Relaxed structures from a DFT study of Fe on Co's site at the prismatic ⟨a⟩ edge dislocation in Co (P63/mmc)

They can include metastable forms and reference structures, such as a clean host or a free molecule. Learned potentials proposed many of the starting structures, and made any amorphous part.

The defect in the dipole's cell (Co647Fe, net moment 1073.7 μB), relaxed in RPBE with the first 414 atoms held:
648
Lattice="34.2018 0 0 1.196 26.1624 0 0 0 8.156" pbc="T T T"
Co 23.13 1.136 0.001
Co 25.724 1.114 0.001
Co 20.522 1.218 0.001
Co 28.325 1.156 0.001
Co 30.947 1.248 0.001
Co 17.907 1.325 0.001
Co 15.282 1.448 0.001
Co 33.582 1.363 0.001
Co 2.027 1.491 0.001
Co 4.681 1.609 0.001
Co 12.645 1.569 0.001
Co 7.336 1.68 0.001
Co 10.004 1.654 0.001
Co 21.863 3.33 0.001
Co 24.433 3.286 0.001
Co 27.003 3.29 0.001
Co 29.584 3.343 0.001
Co 19.279 3.416 0.001
Co 32.184 3.433 0.001
Co 0.604 3.548 0.001
Co 16.681 3.523 0.001
Co 14.055 3.643 0.001
Co 3.256 3.677 0.001
Co 5.948 3.788 0.001
Co 8.689 3.794 0.001
Co 11.393 3.764 0.001
Co 20.625 5.539 0.001
Co 23.17 5.476 0.001
Co 25.712 5.454 0
Co 28.258 5.478 0
Co 30.814 5.542 0
Co 18.069 5.632 0.001
Co 33.387 5.639 0
Co 15.489 5.74 0.001
Co 1.791 5.756 0
Co 4.462 5.893 0
Co 12.86 5.859 0.001
Co 7.307 5.96 0.001
Co 10.089 5.976 0.001
Co 16.964 7.889 0.001
Co 34.456 7.896 0.001
Co 14.511 8.026 0.001
Co 2.693 8.055 0.001
Co 12.108 8.194 0.001
Co 5.075 8.252 0.001
Co 7.418 8.374 0.002
Co 9.756 8.363 0.001
Co 1.332 10.203 0.001
Co 15.864 10.191 0.001
Co 13.442 10.341 0.001
Co 3.75 10.373 0.001
Co 6.172 10.517 0.001
Co 11.025 10.488 0.001
Co 8.597 10.565 0.001
Co 2.466 12.515 0.001
Co 14.72 12.501 0.001
Co 4.905 12.645 0.001
Co 12.286 12.629 0.001
Co 7.365 12.718 0.001
Co 9.833 12.71 0.001
Co 3.648 14.791 0.001
Co 13.531 14.785 0.001
Co 6.114 14.875 0.001
Co 8.594 14.902 0.001
Co 11.071 14.87 0.001
Co 2.369 16.935 0.001
Co 14.794 16.94 0.001
Co 4.845 17.024 0.001
Co 12.322 17.026 0.001
Co 7.337 17.072 0.001
Co 9.833 17.072 0.001
Co 1.031 19.062 0.001
Co 16.109 19.079 0.001
Co 3.535 19.158 0.001
Co 6.054 19.223 0.001
Co 8.577 19.248 0.001
Co 11.097 19.229 0.001
Co 13.61 19.169 0.001
Co 2.163 21.256 0.001
Co 4.732 21.344 0.001
Co 14.95 21.284 0.001
Co 7.291 21.399 0.001
Co 9.845 21.406 0.001
Co 12.396 21.365 0.001
Co 18.925 23.246 0.001
Co 32.335 23.191 0.001
Co 34.966 23.315 0.001
Co 3.377 23.429 0.001
Co 16.319 23.366 0.001
Co 5.975 23.517 0.001
Co 11.141 23.542 0.001
Co 13.726 23.47 0.001
Co 8.561 23.56 0.001
Co 30.901 25.236 0.001
Co 20.338 25.301 0.001
Co 17.711 25.425 0.001
Co 33.546 25.354 0.001
Co 1.986 25.481 0.001
Co 15.089 25.548 0.001
Co 4.62 25.599 0.001
Co 12.473 25.646 0.001
Co 7.243 25.683 0.001
Co 9.857 25.705 0.001
Co 21.805 0.52 2.04
Co 24.421 0.459 2.04
Co 27.035 0.479 2.04
Co 19.189 0.621 2.04
Co 29.657 0.562 2.04
Co 16.566 0.744 2.04
Co 32.291 0.679 2.04
Co 0.731 0.806 2.04
Co 3.376 0.924 2.04
Co 13.939 0.867 2.04
Co 6.025 1.021 2.04
Co 8.662 1.047 2.04
Co 11.309 0.97 2.04
Co 23.138 2.623 2.04
Co 25.718 2.604 2.04
Co 28.304 2.644 2.04
Co 20.552 2.698 2.04
Co 30.901 2.732 2.04
Co 17.96 2.802 2.04
Co 33.513 2.845 2.04
Co 15.352 2.922 2.04
Co 1.942 2.969 2.04
Co 12.724 3.042 2.04
Co 4.597 3.087 2.04
Co 10.064 3.137 2.04
Co 7.308 3.195 2.04
Co 21.884 4.802 2.04
Co 24.435 4.759 2.039
Co 26.988 4.764 2.04
Co 29.547 4.817 2.04
Co 19.329 4.884 2.04
Co 32.116 4.905 2.04
Co 0.498 5.011 2.04
Co 16.766 4.986 2.04
Co 3.113 5.12 2.04
Co 14.178 5.092 2.04
Co 5.794 5.2 2.04
Co 8.76 5.176 2.04
Co 11.54 5.184 2.04
Co 18.172 7.089 2.04
Co 33.251 7.098 2.04
Co 1.523 7.213 2.04
Co 15.695 7.195 2.04
Co 3.937 7.349 2.04
Co 13.263 7.314 2.04
Co 10.896 7.438 2.04
Co 6.281 7.463 2.041
Co 8.582 7.479 2.041
Co 17.037 9.339 2.04
Co 34.367 9.346 2.04
Co 2.593 9.495 2.04
Co 14.605 9.47 2.04
Co 12.192 9.616 2.04
Co 5.001 9.655 2.04
Co 9.791 9.741 2.04
Co 7.399 9.761 2.041
Co 1.31 11.644 2.04
Co 15.879 11.634 2.04
Co 3.734 11.798 2.04
Co 13.454 11.774 2.04
Co 6.161 11.919 2.04
Co 11.028 11.897 2.04
Co 8.596 11.958 2.04
Co 14.705 13.942 2.04
Co 2.472 13.952 2.04
Co 4.911 14.076 2.04
Co 7.362 14.142 2.04
Co 9.819 14.136 2.04
Co 12.267 14.062 2.04
Co 3.635 16.233 2.04
Co 13.528 16.227 2.04
Co 6.105 16.314 2.04
Co 8.584 16.34 2.04
Co 11.061 16.309 2.04
Co 2.308 18.386 2.04
Co 14.834 18.39 2.04
Co 4.811 18.475 2.04
Co 7.321 18.523 2.04
Co 9.83 18.522 2.04
Co 12.336 18.475 2.04
Co 16.21 20.536 2.04
Co 35.093 20.521 2.04
Co 3.465 20.619 2.04
Co 13.654 20.628 2.04
Co 6.022 20.685 2.04
Co 8.568 20.71 2.04
Co 11.11 20.689 2.04
Co 17.597 22.646 2.04
Co 33.674 22.612 2.04
Co 2.094 22.727 2.04
Co 4.695 22.818 2.04
Co 12.416 22.836 2.04
Co 14.999 22.752 2.04
Co 7.276 22.873 2.04
Co 9.846 22.879 2.04
Co 18.995 24.721 2.04
Co 32.25 24.669 2.04
Co 16.37 24.843 2.04
Co 34.897 24.797 2.04
Co 3.33 24.912 2.04
Co 5.953 25.005 2.04
Co 8.555 25.049 2.04
Co 11.148 25.03 2.04
Co 13.756 24.95 2.04
Co 23.13 1.136 4.079
Co 25.724 1.114 4.079
Co 20.522 1.218 4.079
Co 28.325 1.156 4.079
Co 30.947 1.248 4.079
Co 17.907 1.325 4.079
Co 15.282 1.448 4.079
Co 33.582 1.363 4.079
Co 2.027 1.491 4.079
Co 4.681 1.609 4.079
Co 12.645 1.569 4.079
Co 7.336 1.68 4.079
Co 10.004 1.654 4.079
Co 21.863 3.33 4.079
Co 24.433 3.286 4.079
Co 27.003 3.29 4.079
Co 29.584 3.343 4.079
Co 19.279 3.416 4.079
Co 32.184 3.433 4.079
Co 0.604 3.548 4.078
Co 16.681 3.523 4.079
Co 14.055 3.643 4.079
Co 3.256 3.677 4.079
Co 5.948 3.788 4.079
Co 8.689 3.794 4.079
Co 11.393 3.764 4.079
Co 20.625 5.539 4.079
Co 23.17 5.476 4.079
Co 25.712 5.454 4.078
Co 28.258 5.478 4.078
Co 30.814 5.542 4.078
Co 18.069 5.632 4.079
Co 33.387 5.639 4.078
Co 15.489 5.74 4.079
Co 1.791 5.756 4.078
Co 4.462 5.893 4.078
Co 12.86 5.859 4.079
Co 7.307 5.96 4.079
Co 10.089 5.976 4.079
Co 16.964 7.889 4.079
Co 34.456 7.897 4.079
Co 14.511 8.026 4.079
Co 2.693 8.055 4.079
Co 12.108 8.194 4.079
Co 5.075 8.252 4.079
Co 7.418 8.374 4.08
Co 9.756 8.363 4.079
Co 1.332 10.203 4.079
Co 15.864 10.191 4.079
Co 13.442 10.341 4.079
Co 3.75 10.373 4.079
Co 6.172 10.517 4.079
Co 11.025 10.488 4.079
Co 8.597 10.565 4.079
Co 2.466 12.515 4.079
Co 14.72 12.501 4.079
Co 4.905 12.645 4.079
Co 12.286 12.629 4.079
Co 7.365 12.718 4.079
Co 9.833 12.71 4.079
Co 3.648 14.791 4.079
Co 13.531 14.785 4.079
Co 6.114 14.875 4.079
Co 8.594 14.902 4.079
Co 11.071 14.87 4.079
Co 2.369 16.935 4.079
Co 14.794 16.94 4.079
Co 4.845 17.024 4.079
Co 12.322 17.026 4.079
Co 7.337 17.072 4.079
Co 9.833 17.072 4.079
Co 1.031 19.062 4.079
Co 16.109 19.079 4.079
Co 3.535 19.158 4.079
Co 6.054 19.223 4.079
Co 8.577 19.248 4.079
Co 11.097 19.229 4.079
Co 13.61 19.169 4.079
Co 2.163 21.256 4.079
Co 4.732 21.344 4.079
Co 14.95 21.284 4.079
Co 7.291 21.399 4.079
Co 9.845 21.406 4.079
Co 12.396 21.365 4.079
Co 18.925 23.246 4.079
Co 32.335 23.191 4.079
Co 34.966 23.315 4.079
Co 3.377 23.429 4.079
Co 16.319 23.366 4.079
Co 5.975 23.517 4.079
Co 11.141 23.542 4.079
Co 13.726 23.47 4.079
Co 8.561 23.56 4.079
Co 30.901 25.236 4.079
Co 20.338 25.301 4.079
Co 17.711 25.425 4.079
Co 33.546 25.354 4.079
Co 1.986 25.481 4.079
Co 15.089 25.548 4.079
Co 4.62 25.599 4.079
Co 12.473 25.646 4.079
Co 7.243 25.683 4.079
Co 9.857 25.705 4.079
Co 21.805 0.52 6.118
Co 24.421 0.459 6.118
Co 27.035 0.479 6.118
Co 19.189 0.621 6.118
Co 29.657 0.562 6.118
Co 16.566 0.744 6.118
Co 32.291 0.679 6.118
Co 0.731 0.806 6.118
Co 3.376 0.924 6.118
Co 13.939 0.867 6.118
Co 6.025 1.021 6.118
Co 8.662 1.047 6.118
Co 11.309 0.97 6.118
Co 23.138 2.623 6.118
Co 25.718 2.604 6.118
Co 28.304 2.644 6.118
Co 20.552 2.698 6.118
Co 30.901 2.732 6.118
Co 17.96 2.802 6.118
Co 33.513 2.845 6.118
Co 15.352 2.922 6.118
Co 1.942 2.969 6.118
Co 12.724 3.042 6.118
Co 4.597 3.087 6.118
Co 10.064 3.137 6.118
Co 7.308 3.195 6.118
Co 21.884 4.802 6.118
Co 24.435 4.759 6.117
Co 26.988 4.764 6.118
Co 29.547 4.817 6.118
Co 19.329 4.884 6.118
Co 32.116 4.905 6.118
Co 0.498 5.011 6.118
Co 16.766 4.986 6.118
Co 3.113 5.12 6.118
Co 14.178 5.092 6.118
Co 5.794 5.2 6.118
Co 8.76 5.176 6.118
Co 11.54 5.184 6.118
Co 18.172 7.089 6.118
Co 33.251 7.098 6.118
Co 1.523 7.213 6.118
Co 15.695 7.195 6.118
Co 3.937 7.349 6.118
Co 13.263 7.314 6.118
Co 10.896 7.438 6.118
Co 6.281 7.463 6.119
Co 8.582 7.479 6.119
Co 17.037 9.339 6.118
Co 34.367 9.346 6.118
Co 2.593 9.495 6.118
Co 14.605 9.47 6.118
Co 12.192 9.616 6.118
Co 5.001 9.655 6.118
Co 9.791 9.741 6.118
Co 7.399 9.761 6.119
Co 1.31 11.644 6.118
Co 15.879 11.634 6.118
Co 3.734 11.798 6.118
Co 13.454 11.774 6.118
Co 6.161 11.919 6.118
Co 11.028 11.897 6.118
Co 8.596 11.958 6.118
Co 14.705 13.942 6.118
Co 2.472 13.952 6.118
Co 4.911 14.076 6.118
Co 7.362 14.142 6.118
Co 9.819 14.136 6.118
Co 12.267 14.062 6.118
Co 3.635 16.233 6.118
Co 13.528 16.227 6.118
Co 6.105 16.314 6.118
Co 8.584 16.34 6.118
Co 11.061 16.309 6.118
Co 2.308 18.386 6.118
Co 14.834 18.39 6.118
Co 4.811 18.475 6.118
Co 7.321 18.523 6.118
Co 9.83 18.522 6.118
Co 12.336 18.475 6.118
Co 16.21 20.536 6.118
Co 35.093 20.521 6.118
Co 3.465 20.619 6.118
Co 13.654 20.628 6.118
Co 6.022 20.685 6.118
Co 8.568 20.71 6.118
Co 11.11 20.689 6.118
Co 17.597 22.646 6.118
Co 33.674 22.612 6.118
Co 2.094 22.727 6.118
Co 4.695 22.818 6.118
Co 12.416 22.836 6.118
Co 14.999 22.752 6.118
Co 7.276 22.873 6.118
Co 9.846 22.879 6.118
Co 18.995 24.721 6.118
Co 32.25 24.669 6.118
Co 16.37 24.843 6.118
Co 34.897 24.797 6.118
Co 3.33 24.912 6.118
Co 5.953 25.005 6.118
Co 8.555 25.049 6.118
Co 11.148 25.03 6.118
Co 13.756 24.95 6.118
Co 24.45 7.64 0.001
Co 26.961 7.638 0.001
Co 21.944 7.69 0.001
Co 29.471 7.685 0
Co 19.447 7.778 0.001
Co 31.973 7.774 0.001
Co 25.698 9.819 0
Co 28.178 9.845 0.001
Co 20.755 9.941 0.001
Co 23.221 9.854 0.001
Co 30.647 9.928 0.001
Co 18.301 10.057 0.001
Co 33.101 10.051 0.001
Co 24.464 12.022 0.001
Co 26.92 12.014 0.001
Co 22.017 12.107 0.001
Co 29.371 12.086 0
Co 19.579 12.227 0.001
Co 31.81 12.207 0.001
Co 17.148 12.363 0.001
Co 34.24 12.359 0.001
Co 28.116 14.246 0.007
Co 23.262 14.274 0.008
Co 20.832 14.397 0.001
Co 30.548 14.362 0
Co 18.405 14.535 0.001
Co 32.973 14.515 0.001
Co 1.202 14.666 0.001
Co 15.974 14.668 0.001
Co 29.283 16.506 0.002
Co 22.091 16.556 0.002
Co 19.679 16.699 0.002
Co 31.69 16.664 0.001
Co 17.246 16.829 0.001
Co 34.118 16.813 0.001
Co 23.389 18.735 0.003
Co 25.705 18.686 0.003
Co 28.007 18.703 0.001
Co 30.348 18.81 0.001
Co 21.02 18.855 0.001
Co 32.76 18.947 0.001
Co 18.586 18.973 0.001
Co 22.733 20.986 0.001
Co 25.503 20.988 0.001
Co 28.483 20.967 0.001
Co 31.165 21.041 0.001
Co 20.098 21.076 0.001
Co 33.781 21.149 0.001
Co 17.512 21.182 0.001
Co 24.21 23.032 0.001
Co 26.965 22.966 0.001
Co 21.551 23.128 0.001
Co 29.68 23.075 0.001
Co 25.616 25.118 0.001
Co 28.252 25.14 0.001
Co 22.967 25.198 0.001
Co 23.183 6.935 2.04
Co 25.704 6.914 2.039
Co 28.227 6.939 2.039
Co 20.67 6.997 2.04
Co 30.746 7.003 2.04
Co 21.958 9.139 2.04
Co 24.447 9.089 2.04
Co 26.945 9.088 2.04
Co 29.439 9.135 2.04
Co 19.488 9.228 2.04
Co 31.914 9.225 2.04
Co 23.21 11.293 2.041
Co 25.688 11.254 2.041
Co 28.17 11.284 2.041
Co 20.752 11.383 2.04
Co 30.635 11.369 2.04
Co 18.31 11.501 2.04
Co 33.081 11.494 2.04
Co 24.442 13.435 2.042
Co 26.925 13.425 2.041
Co 21.996 13.54 2.041
Co 29.378 13.516 2.04
Co 31.818 13.645 2.04
Co 19.563 13.669 2.04
Co 17.136 13.807 2.04
Co 34.245 13.801 2.04
Fe 25.682 15.575 2.043
Co 28.112 15.646 2.042
Co 23.255 15.684 2.041
Co 20.841 15.83 2.041
Co 30.532 15.785 2.04
Co 18.42 15.979 2.04
Co 32.95 15.957 2.04
Co 1.182 16.109 2.04
Co 15.981 16.113 2.04
Co 24.537 17.815 2.04
Co 26.862 17.797 2.043
Co 29.208 17.906 2.04
Co 22.179 17.978 2.041
Co 19.774 18.145 2.04
Co 31.589 18.104 2.04
Co 17.319 18.279 2.04
Co 34.027 18.263 2.04
Co 24.175 20.196 2.041
Co 26.966 20.213 2.04
Co 21.414 20.311 2.04
Co 29.812 20.266 2.04
Co 18.788 20.429 2.04
Co 32.486 20.404 2.04
Co 22.88 22.407 2.04
Co 25.584 22.37 2.04
Co 28.328 22.377 2.041
Co 20.221 22.526 2.04
Co 31.02 22.483 2.04
Co 24.272 24.514 2.04
Co 26.94 24.483 2.04
Co 21.63 24.6 2.04
Co 29.596 24.553 2.04
Co 24.45 7.64 4.079
Co 26.961 7.638 4.079
Co 21.944 7.69 4.079
Co 29.471 7.685 4.079
Co 19.447 7.778 4.079
Co 31.973 7.774 4.079
Co 25.698 9.819 4.08
Co 28.178 9.845 4.079
Co 20.755 9.941 4.079
Co 23.221 9.854 4.079
Co 30.647 9.928 4.079
Co 18.301 10.057 4.079
Co 33.101 10.051 4.079
Co 24.464 12.022 4.08
Co 26.92 12.014 4.08
Co 22.018 12.107 4.08
Co 29.371 12.086 4.08
Co 19.579 12.227 4.079
Co 31.81 12.207 4.079
Co 17.148 12.363 4.079
Co 34.24 12.359 4.079
Co 25.689 14.193 4.102
Co 28.116 14.246 4.074
Co 23.262 14.274 4.074
Co 20.832 14.397 4.08
Co 30.548 14.362 4.08
Co 18.406 14.535 4.079
Co 32.973 14.516 4.079
Co 1.202 14.666 4.079
Co 15.974 14.668 4.079
Co 24.494 16.436 4.1
Co 26.884 16.41 4.099
Co 29.283 16.505 4.078
Co 22.091 16.556 4.079
Co 19.679 16.699 4.079
Co 31.69 16.664 4.079
Co 17.246 16.829 4.079
Co 34.118 16.813 4.079
Co 23.389 18.736 4.08
Co 25.705 18.686 4.08
Co 28.007 18.703 4.079
Co 30.348 18.81 4.08
Co 21.02 18.855 4.08
Co 32.76 18.947 4.079
Co 18.586 18.973 4.079
Co 22.733 20.987 4.08
Co 25.501 20.987 4.079
Co 28.483 20.967 4.079
Co 31.165 21.041 4.079
Co 20.098 21.076 4.079
Co 33.781 21.149 4.079
Co 17.512 21.182 4.079
Co 24.21 23.032 4.079
Co 26.965 22.965 4.079
Co 21.551 23.128 4.079
Co 29.68 23.075 4.079
Co 25.616 25.118 4.079
Co 28.251 25.14 4.079
Co 22.967 25.198 4.079
Co 23.183 6.936 6.118
Co 25.704 6.915 6.118
Co 28.227 6.939 6.117
Co 20.67 6.997 6.118
Co 30.746 7.003 6.118
Co 21.958 9.139 6.118
Co 24.447 9.091 6.118
Co 26.945 9.089 6.118
Co 29.439 9.136 6.118
Co 19.488 9.228 6.118
Co 31.914 9.225 6.118
Co 23.21 11.294 6.118
Co 25.688 11.26 6.119
Co 28.17 11.285 6.118
Co 20.752 11.383 6.118
Co 30.635 11.369 6.118
Co 18.31 11.501 6.118
Co 33.081 11.494 6.118
Co 24.445 13.45 6.119
Co 26.921 13.439 6.12
Co 21.998 13.54 6.119
Co 29.376 13.516 6.118
Co 31.817 13.644 6.118
Co 19.564 13.668 6.118
Co 17.136 13.807 6.118
Co 34.245 13.8 6.118
Co 25.685 15.599 6.12
Co 28.114 15.643 6.119
Co 23.254 15.68 6.119
Co 20.84 15.83 6.119
Co 30.534 15.785 6.118
Co 18.419 15.979 6.118
Co 32.951 15.956 6.118
Co 1.182 16.109 6.118
Co 15.981 16.113 6.118
Co 24.529 17.812 6.119
Co 26.868 17.795 6.12
Co 29.211 17.905 6.118
Co 22.176 17.977 6.119
Co 19.772 18.144 6.118
Co 31.591 18.103 6.118
Co 17.318 18.279 6.118
Co 34.028 18.263 6.118
Co 24.178 20.194 6.119
Co 26.965 20.209 6.117
Co 21.414 20.31 6.118
Co 29.811 20.266 6.118
Co 18.788 20.429 6.118
Co 32.486 20.404 6.118
Co 22.88 22.407 6.118
Co 25.585 22.372 6.118
Co 28.328 22.377 6.118
Co 20.221 22.526 6.118
Co 31.02 22.483 6.118
Co 24.272 24.514 6.118
Co 26.94 24.484 6.118
Co 21.63 24.6 6.118
Co 29.596 24.553 6.118
Co 25.689 14.193 8.136
Co 24.494 16.436 8.14
Co 26.885 16.41 8.138
